Trigonal Pb2In2S3Po2 from first principles

This crystal was modelled from Pb2Bi2S3Po2 (P-3m1; itself a constructed crystal) by replacing Bi by In.

The geometry is from r2SCAN+rVV10 (our DFT code, 600 eV cutoff) under symmetry constraints. Single-point runs followed with the hybrid HSE06 (our DFT code) and mBEEF (VASP). Values from rVV10 (our DFT code) follow a separate relaxation.

Computing times, on virtual CPUs of a shared AMD EPYC server
Method | k-points | One run
r2SCAN+rVV10 (our DFT code) | 9×9×2 | 38 s on 2 CPUs
r2SCAN+rVV10 (VASP) | 9×9×2 | not given
rVV10 (our DFT code) | 9×9×2 | 65 s on 1 CPU
mBEEF (VASP) | 9×9×2 | not given
r2SCAN+rVV10 (our DFT code, second run) | 9×9×2 | 40 s on 1 CPU
HISS (our DFT code) | 5×5×1 | 77 s on 2 CPUs
HSE06 (our DFT code) | 9×9×2 | 87 s on 12 CPUs
One run is the wall time to compute the 9-atom cell from scratch, at fixed geometry with those k-points, plus any analysis of its bands, orbitals and charges, which differs between methods.

Spin-orbit coupling is left out of the properties listed below, though the crystal holds Pb. The formation energy's elemental references include the S8 molecule. Spin-orbit coupling splits the 6p bands of Po by 2 eV or more, so the gaps, masses and densities of states of a method without it are rough. mBEEF is a meta-GGA that was fitted to molecules, solids and adsorption together. mBEEF typically makes a semiconductor's gap 0.5 eV too narrow. The density of states is a broadened average over interpolated bands, and can be 20% or more from the value at the Fermi level itself.

Trigonal, P-3m1 (No. 164), with a = 4.192 Å, c = 16.757 Å
S 1a (0, 0, 0), 2d (2/3, 1/3, 0.2047)
Pb 2d (1/3, 2/3, 0.1027)
In 2c (0, 0, 0.3035)
Po 2d (1/3, 2/3, 0.4003)

Method | Band gap (eV) | Formation energy (eV/atom) | Volume per atom (Å³) | Density of states at E_F (states/eV per atom)
r2SCAN+rVV10 | 0.05 | −0.501 | 28.34 | n/a
HSE06 | 0.26 | n/a | n/a | n/a
rVV10 | 0.00 | −0.414 | 29.31 | 0.22
mBEEF | 0.00 | n/a | n/a | 0.08

The r2SCAN+rVV10 gap is so narrow that the bands may be crossed or inverted.